Relaxed structures: P3121 GeO2(10-11) on Pnma GaO2H(100)

2 cells of GeO2(10-11) on 5 of GaO2H(100), with [11-2-3] along [02-1]; the film is strained by −0.5% and −4.2% in the plane and +1.2% along its normal. The learned potential PET-MAD placed the film on the substrate, for up to three pairs of terminations. DFT then relaxed up to 6 Å on each side of the interface, with the rest of the substrate held and the rest of the film rigid, and the same atoms of each slab alone.

The interface (40 Ga, 36 Ge, 40 H and 152 O atoms), relaxed in r2SCAN+rVV10:
268
Lattice="-5.936 4.4792 0 -2.968 -8.9584 0 0 0 53.76" pbc="T T F"
O -8.161 -3.882 7.087
O -5.193 -3.882 7.087
O -2.225 -3.882 7.087
O -5.193 0.598 7.087
O -2.225 0.598 7.087
H -8.161 -2.917 7.255
H -5.193 -2.918 7.255
H -2.225 -2.918 7.255
H -5.193 1.562 7.255
H -2.225 1.562 7.255
Ga -6.679 -4.708 8.081
Ga -3.711 -4.708 8.081
Ga -6.679 -0.228 8.081
Ga -3.711 -0.228 8.081
Ga -0.743 -0.229 8.081
O -5.195 -5.916 8.461
O -2.227 -5.916 8.461
O -5.195 -1.436 8.461
O -2.227 -1.436 8.461
O -5.195 3.043 8.461
O -3.712 -8.104 9.637
O -6.68 -3.625 9.637
O -3.712 -3.625 9.637
O -6.68 0.855 9.637
O -3.712 0.855 9.637
Ga -5.196 -6.961 10.081
Ga -8.164 -2.482 10.081
Ga -5.196 -2.482 10.081
Ga -2.228 -2.482 10.081
Ga -5.196 1.997 10.081
H -6.679 -4.894 10.613
H -3.711 -4.894 10.613
H -6.679 -0.415 10.613
H -3.711 -0.415 10.613
H -0.743 -0.415 10.613
O -6.677 -5.842 10.939
O -3.709 -5.842 10.939
O -6.677 -1.363 10.939
O -3.709 -1.363 10.939
O -0.742 -1.363 10.939
O -8.162 -3.127 12.042
O -5.194 -3.127 12.042
O -2.226 -3.127 12.042
O -5.194 1.352 12.042
O -2.226 1.352 12.042
H -8.162 -4.073 12.389
H -5.194 -4.073 12.389
H -2.226 -4.073 12.389
H -5.194 0.406 12.389
H -2.226 0.406 12.389
Ga -3.71 -6.479 12.891
Ga -6.678 -2 12.891
Ga -3.71 -2 12.891
Ga -0.742 -2 12.891
Ga -3.71 2.479 12.891
O -5.194 -5.344 13.383
O -2.226 -5.344 13.383
O -5.194 -0.865 13.383
O -2.226 -0.865 13.383
O -5.194 3.614 13.383
O -3.71 -7.584 14.486
O -6.678 -3.104 14.486
O -3.71 -3.104 14.486
O -6.678 1.375 14.486
O -3.71 1.375 14.486
Ga -8.162 -4.239 14.977
Ga -5.194 -4.239 14.977
Ga -2.226 -4.239 14.977
Ga -5.194 0.24 14.977
Ga -2.226 0.24 14.977
H -3.71 -6.312 15.48
H -6.678 -1.833 15.48
H -3.71 -1.833 15.48
H -0.742 -1.833 15.48
H -3.71 2.646 15.48
O -6.678 -5.367 15.827
O -3.71 -5.367 15.827
O -6.678 -0.887 15.827
O -3.71 -0.887 15.827
O -0.742 -0.887 15.827
O -8.162 -3.592 16.923
O -5.194 -3.592 16.923
O -2.226 -3.592 16.923
O -5.194 0.887 16.923
O -2.226 0.887 16.923
H -5.194 -7.125 17.27
H -8.162 -2.646 17.27
H -5.194 -2.646 17.27
H -2.226 -2.646 17.27
H -5.194 1.833 17.27
Ga -6.678 -4.719 17.773
Ga -3.71 -4.719 17.773
Ga -6.678 -0.24 17.773
Ga -3.71 -0.24 17.773
Ga -0.742 -0.24 17.773
O -5.194 -5.854 18.264
O -2.226 -5.854 18.264
O -5.194 -1.375 18.264
O -2.226 -1.375 18.264
O -5.194 3.105 18.264
O -3.71 -8.094 19.367
O -6.678 -3.614 19.367
O -3.71 -3.614 19.367
O -6.678 0.865 19.367
O -3.71 0.865 19.367
Ga -5.194 -6.959 19.858
Ga -8.162 -2.479 19.858
Ga -5.194 -2.479 19.858
Ga -2.226 -2.479 19.858
Ga -5.194 2 19.858
H -6.678 -4.886 20.361
H -3.71 -4.886 20.361
H -6.678 -0.406 20.361
H -3.71 -0.406 20.361
H -0.742 -0.406 20.361
O -6.678 -5.831 20.708
O -3.71 -5.831 20.708
O -6.678 -1.352 20.708
O -3.71 -1.352 20.708
O -0.742 -1.352 20.708
O -8.16 -3.154 21.794
O -5.171 -3.126 21.785
O -2.257 -3.116 21.797
O -2.24 1.339 21.802
O -5.18 1.385 21.821
H -5.175 -4.087 22.039
H -2.268 -4.068 22.076
H -2.251 0.391 22.105
H -8.135 -4.074 22.195
H -5.178 0.441 22.177
Ga -6.675 -1.95 22.607
Ga -3.709 -6.585 22.672
Ga -3.711 -2.006 22.665
Ga -0.711 -1.951 22.689
Ga -3.738 2.483 22.715
O -5.16 -5.399 23.092
O -2.276 -5.381 23.091
O -5.171 -0.865 23.118
O -2.237 -0.904 23.158
O -5.188 3.638 23.279
O -6.662 -3.038 24.143
O -6.693 1.369 24.163
O -3.723 -7.651 24.266
O -3.711 -3.21 24.333
O -3.7 1.419 24.311
Ga -5.267 -4.211 24.504
Ga -2.146 -4.284 24.587
Ga -2.268 0.197 24.689
Ga -5.211 0.259 24.773
Ga -8.107 -4.095 24.921
H -6.676 -1.698 25.192
H -6.503 -6.064 25.429
H -3.784 -1.656 25.424
O -6.691 -0.764 25.504
O -6.495 -5.098 25.6
O -3.762 -0.699 25.607
H -3.029 -6.194 26.032
O -3.336 -5.235 26.042
O -1.06 -0.537 26.041
H -6.405 2.103 26.14
O -7.978 -3.076 26.567
O -5.904 1.377 26.572
O -5.354 -2.234 27.505
Ge -1.407 -0.239 27.74
O -3.734 2.287 27.682
Ge -3.065 -4.745 27.777
O -2.719 -3.043 27.82
Ge -7.025 -2.619 27.924
Ge -5.353 1.896 28.155
O -4.083 -7.547 28.252
O -3.078 -0.428 28.28
O -4.652 -4.887 28.468
Ge -3.939 -1.929 28.476
O -7.718 -1.114 28.549
Ge -5.354 -6.46 28.725
O -6.266 3.269 28.711
O -7.019 -3.694 29.327
O -5.438 0.718 29.435
O -4.349 -2.176 30.168
O -5.929 -6.648 30.349
O -3.629 -5.219 31.049
Ge -7.209 -3.348 31.027
O -2.131 -0.746 31.033
Ge -5.697 1.095 31.136
O -2.941 -8.026 31.523
O -1.458 -3.539 31.541
O -6.881 -1.71 31.535
Ge -3.7 -1.304 31.544
Ge -5.201 -5.708 31.622
O -5.383 2.738 31.626
Ge -2.189 -5.051 31.999
O -6.129 -4.296 32.022
Ge -0.702 -0.573 31.999
O -4.644 0.074 32.063
O -5.125 -6.822 32.951
O -3.641 -2.343 32.951
O -2.715 -5.143 33.667
O -1.231 -0.664 33.667
O -7.903 -3.757 34.471
O -6.419 0.722 34.471
Ge -5.51 -6.437 34.617
Ge -4.026 -1.958 34.617
Ge -2.039 -4.308 35.036
O -5.733 -2.118 34.957
Ge -0.555 0.171 35.036
O -4.249 2.361 34.957
O -5.216 -4.79 35.087
O -3.732 -0.311 35.087
Ge -6.467 -3.62 35.441
Ge -4.983 0.859 35.441
O -4.477 -7.435 35.6
O -2.993 -2.955 35.6
O -1.957 -5.396 36.398
O -0.473 -0.917 36.398
O -6.968 -3.717 37.114
O -5.484 0.763 37.114
O -4.736 -2.331 37.918
O -3.252 2.149 37.918
Ge -2.342 -5.011 38.064
Ge -0.859 -0.532 38.064
O -4.05 -5.171 38.404
O -2.566 -0.692 38.404
O -3.533 -7.843 38.534
O -2.049 -3.364 38.534
Ge -6.292 -2.882 38.483
Ge -4.808 1.597 38.483
Ge -4.784 -6.673 38.887
Ge -3.3 -2.194 38.887
O -7.246 -1.529 39.047
O -5.762 2.95 39.047
O -6.21 -3.97 39.845
O -4.726 0.509 39.845
O -5.285 -6.77 40.561
O -3.801 -2.29 40.561
O -3.052 -5.384 41.365
O -1.568 -0.904 41.365
Ge -6.639 -3.583 41.478
Ge -5.155 0.896 41.478
O -8.324 -3.82 41.761
O -6.84 0.659 41.761
Ge -4.544 -6.032 41.94
Ge -3.06 -1.553 41.94
O -6.314 -1.971 42.025
O -4.83 2.508 42.025
Ge -7.581 -0.784 42.413
Ge -6.097 3.695 42.413
O -5.586 -4.622 42.578
O -4.102 -0.143 42.578
O -4.465 -7.229 43.169
O -2.981 -2.75 43.169
O -2.311 -5.461 43.99
O -0.827 -0.982 43.99
O -7.545 -4.163 44.495
Ge -5.856 -4.218 44.531
O -6.061 0.316 44.495
Ge -4.372 0.261 44.531
O -5.114 -2.699 44.788
O -3.63 1.78 44.788
Ge -4.843 -7.025 44.89
Ge -3.359 -2.546 44.89
O -4.796 -5.33 45.314
O -3.312 -0.851 45.314
Ge -7.394 -0.445 45.507
Ge -5.91 4.034 45.507
O -3.9 -7.963 45.943
O -2.417 -3.484 45.943
O -7.036 -1.57 46.654
O -5.552 2.909 46.654

The strained slab of P3121 GeO2(10-11) alone (36 Ge and 72 O atoms), relaxed in r2SCAN+rVV10:
108
Lattice="-5.936 4.4792 0 -2.968 -8.9584 0 0 0 33.6" pbc="T T F"
O -7.808 -3.96 7.033
O -0.767 -1.875 7.005
O -3.949 2.229 7.533
O -5.367 -2.32 7.623
O -4.267 -7.703 7.83
Ge -1.339 -0.469 7.954
Ge -6.95 -3.021 8.086
O -3.086 -0.652 8.164
O -4.613 -5.151 8.268
Ge -5.513 2.233 8.269
Ge -5.484 -6.656 8.465
Ge -3.982 -2.071 8.617
O -2.701 -3.316 8.704
O -7.69 -1.551 8.945
Ge -3.07 -4.966 9.013
O -6.169 3.543 9.287
O -5.48 0.861 9.395
O -6.593 -3.886 9.632
O -5.817 -6.794 10.213
O -4.522 -2.017 10.29
O -3.55 -5.246 10.926
O -2.156 -0.699 11.07
Ge -5.683 1.141 11.111
Ge -7.087 -3.408 11.201
Ge -5.237 -5.819 11.525
O -1.455 -3.589 11.486
O -2.868 -8.005 11.586
Ge -3.724 -1.226 11.602
O -6.795 -1.79 11.8
O -5.361 2.725 11.762
Ge -2.098 -5.092 12.04
Ge -0.685 -0.556 11.978
O -4.645 0.165 12.108
O -6.028 -4.421 12.177
O -5.127 -6.83 12.934
O -3.643 -2.351 12.934
O -2.717 -5.15 13.65
O -1.233 -0.671 13.65
O -7.905 -3.764 14.454
O -6.421 0.715 14.454
Ge -5.512 -6.445 14.6
Ge -4.028 -1.965 14.6
O -5.735 -2.126 14.941
O -4.251 2.354 14.941
Ge -2.041 -4.316 15.019
Ge -0.557 0.163 15.019
O -5.218 -4.798 15.07
O -3.734 -0.318 15.07
Ge -6.469 -3.627 15.424
Ge -4.985 0.852 15.424
O -4.479 -7.442 15.583
O -2.995 -2.963 15.583
O -1.959 -5.404 16.381
O -0.475 -0.924 16.381
O -6.97 -3.724 17.097
O -5.486 0.755 17.097
O -4.737 -2.338 17.901
O -3.253 2.141 17.901
Ge -2.344 -5.018 18.047
Ge -0.86 -0.539 18.047
O -4.051 -5.178 18.387
O -2.567 -0.699 18.387
O -3.535 -7.851 18.517
O -2.051 -3.372 18.517
Ge -6.293 -2.89 18.466
Ge -4.809 1.59 18.466
Ge -4.785 -6.68 18.87
Ge -3.301 -2.201 18.87
O -7.248 -1.536 19.03
O -5.764 2.943 19.03
O -6.212 -3.977 19.828
O -4.728 0.502 19.828
O -5.287 -6.777 20.544
O -3.803 -2.298 20.544
O -3.054 -5.391 21.348
O -1.57 -0.912 21.348
Ge -6.641 -3.59 21.462
Ge -5.157 0.889 21.462
O -8.326 -3.828 21.745
O -6.842 0.652 21.745
Ge -4.546 -6.04 21.923
Ge -3.062 -1.56 21.923
O -6.316 -1.979 22.008
O -4.832 2.501 22.008
Ge -7.582 -0.792 22.397
Ge -6.098 3.688 22.397
O -5.588 -4.629 22.561
O -4.104 -0.15 22.561
O -4.467 -7.237 23.152
O -2.983 -2.758 23.152
O -2.313 -5.469 23.973
O -0.829 -0.99 23.973
O -7.547 -4.17 24.478
Ge -5.858 -4.225 24.514
O -6.063 0.309 24.478
Ge -4.374 0.254 24.514
O -5.116 -2.707 24.771
O -3.632 1.773 24.771
Ge -4.845 -7.033 24.873
Ge -3.361 -2.553 24.873
O -4.798 -5.337 25.297
O -3.314 -0.858 25.297
Ge -7.396 -0.452 25.49
Ge -5.912 4.027 25.49
O -3.902 -7.97 25.926
O -2.418 -3.491 25.926
O -7.038 -1.578 26.637
O -5.554 2.902 26.637
